Relaxed structures: GaAs/Cd0.1875Mg0.8125S on Ge(110)

Each layer is strained to the substrate's lattice, and an alloy is one quasirandom cell.

A superlattice of the two layers (As32Cd6Ga32Mg26S32), relaxed in r2SCAN:
128
Lattice="7.9903 0 0 0 11.3 0 0 0 32.1666" pbc="T T T"
As 1.997 9.99 0.949
As 5.993 9.99 0.949
Ga 0 0.067 1.05
Ga 3.995 0.067 1.041
As 1.998 4.34 0.951
As 5.992 4.34 0.951
Ga 0 5.716 1.046
Ga 3.995 5.717 1.05
As 0 1.586 2.964
As 3.995 1.584 2.96
Ga 1.998 3.005 2.981
Ga 5.992 3.005 2.981
As 0 7.236 2.962
As 3.995 7.236 2.964
Ga 1.998 8.656 2.981
Ga 5.992 8.656 2.981
Ga 0 0.16 4.96
Ga 3.995 0.16 4.96
As 1.998 4.396 4.991
As 5.993 4.396 4.991
Ga 0 5.81 4.96
Ga 3.995 5.81 4.959
As 1.997 10.047 4.991
As 5.993 10.047 4.991
As 0 1.571 6.962
As 3.995 1.569 6.967
Ga 1.998 2.983 6.989
Ga 5.993 2.983 6.989
As 0 7.221 6.965
As 3.995 7.221 6.962
Ga 1.998 8.634 6.988
Ga 5.993 8.635 6.988
Ga 0 0.16 8.959
Ga 3.995 0.16 8.968
As 1.998 4.396 8.99
As 5.993 4.396 8.99
Ga 0 5.808 8.961
Ga 3.995 5.808 8.957
As 1.997 10.046 8.99
As 5.993 10.046 8.99
As 0 1.575 10.952
As 3.995 1.575 10.967
Ga 1.998 2.988 10.996
Ga 5.993 2.988 10.996
As 0 7.216 10.963
As 3.995 7.221 10.951
Ga 1.997 8.632 10.992
Ga 5.994 8.632 10.992
Ga 0 0.167 12.943
Ga 3.995 5.815 12.942
Ga 3.995 0.186 12.975
As 2 4.402 13.009
As 5.99 4.401 13.009
Ga 0 5.816 12.966
As 2.001 10.062 12.991
As 5.989 10.062 12.991
As 0 1.55 14.933
Ga 2.022 2.891 14.94
Ga 5.969 2.891 14.94
As 3.995 7.197 14.938
Ga 2.003 8.576 14.934
Ga 5.987 8.576 14.934
As 3.995 1.486 15.022
As 0 7.212 14.956
S 1.998 4.018 17.012
S 5.992 4.018 17.012
Cd 0 5.611 16.981
Cd 3.995 5.616 16.977
S 2.041 9.712 17.012
S 5.949 9.712 17.012
Cd 0 11.271 16.97
Mg 3.995 11.19 17.06
S 3.995 1.245 19.089
S 0 1.297 19.147
Mg 2.006 2.657 19.056
Mg 5.984 2.657 19.056
S 0 6.954 19.149
S 3.995 6.953 19.146
Mg 1.997 8.327 19.057
Mg 5.993 8.327 19.057
S 2.004 4.083 21.05
S 5.986 4.083 21.05
S 1.999 9.75 21.05
S 5.991 9.75 21.05
Mg 0 5.483 21.082
Mg 3.995 5.489 21.077
Mg 0 11.137 21.078
Mg 3.995 11.147 21.084
S 0 1.287 23.03
Mg 2.01 2.658 23.038
Mg 5.98 2.658 23.038
S 3.995 6.942 23.03
S 0 6.953 23.032
Mg 2.003 8.341 23.046
Mg 5.987 8.341 23.046
S 3.995 1.238 23.089
S 1.998 3.965 25.089
S 5.993 3.965 25.089
Cd 0 5.518 25.12
Cd 3.995 5.52 25.124
S 2.061 9.675 25.089
S 5.93 9.675 25.089
Cd 0 11.158 25.124
Mg 3.995 11.158 25.109
S 3.995 1.227 27.141
Mg 2.01 2.649 27.127
Mg 5.98 2.649 27.127
Mg 2.004 8.339 27.122
Mg 5.987 8.339 27.122
S 0 1.281 27.229
S 3.995 6.942 27.224
S 0 6.956 27.212
S 2.001 4.088 29.095
S 5.99 4.088 29.095
S 1.998 9.747 29.109
S 5.992 9.747 29.109
Mg 0 5.481 29.16
Mg 3.995 5.482 29.176
Mg 0 11.132 29.186
Mg 3.995 11.138 29.154
S 3.995 1.292 31.149
Mg 1.998 2.716 31.113
Mg 5.993 2.716 31.113
Mg 1.997 8.359 31.114
Mg 5.994 8.359 31.114
S 0 1.294 31.167
S 0 6.933 31.154
S 3.995 6.938 31.163
